Relaxed structures from a DFT study of gaseous GeCl3(NEtMe); name: trichloro(ethylmethylamino)germane

They can include metastable forms and fragments. An ion may have rearranged or come apart. Learned potentials proposed many of the starting structures.

The neutral form of GeCl3(NEtMe) (3 C, 3 Cl, 1 Ge, 8 H and 1 N atoms, singlet), relaxed in ωB97X-D3(BJ):
16
pbc="F F F"
Ge 1.22 0.494 -1.353
Cl 1.822 -1.501 -1.829
Cl 0.875 1.449 -3.216
Cl 2.845 1.437 -0.371
C 0.161 -0.882 1.666
C -0.132 0.513 1.116
N -0.258 0.592 -0.341
C -1.46 -0.013 -0.904
H -0.619 -1.605 1.38
H 1.126 -1.26 1.292
H 0.21 -0.859 2.766
H 0.659 1.211 1.43
H -1.074 0.901 1.542
H -1.505 -1.109 -0.769
H -2.349 0.433 -0.427
H -1.52 0.201 -1.981

The cation of GeCl3(NEtMe) (3 C, 3 Cl, 1 Ge, 8 H and 1 N atoms, charge +1, doublet), relaxed in ωB97X-D3(BJ):
16
pbc="F F F"
Ge 1.344 0.458 -1.413
Cl 1.664 -1.517 -2.003
Cl 0.797 1.724 -2.975
Cl 2.829 1.23 -0.173
C 0.321 -0.871 1.706
C -0.224 0.44 1.106
N -0.259 0.333 -0.336
C -1.506 0.01 -0.98
H -0.314 -1.726 1.432
H 1.352 -1.067 1.38
H 0.32 -0.769 2.801
H 0.442 1.276 1.372
H -1.241 0.649 1.469
H -2.007 -0.802 -0.425
H -2.161 0.901 -0.929
H -1.356 -0.27 -2.031

The anion of GeCl3(NEtMe) (3 C, 3 Cl, 1 Ge, 8 H and 1 N atoms, charge -1, doublet), relaxed in ωB97X-D3(BJ):
16
pbc="F F F"
Ge 1.328 0.677 -1.412
Cl 1.663 -1.5 -1.907
Cl 0.361 1.389 -3.457
Cl 2.992 1.008 0.267
C 0.169 -0.821 1.653
C -0.133 0.567 1.079
N -0.209 0.639 -0.372
C -1.371 -0.031 -0.927
H -0.598 -1.559 1.365
H 1.142 -1.18 1.285
H 0.207 -0.784 2.755
H 0.638 1.269 1.427
H -1.1 0.929 1.484
H -1.351 -1.131 -0.795
H -2.29 0.354 -0.443
H -1.445 0.172 -2.003
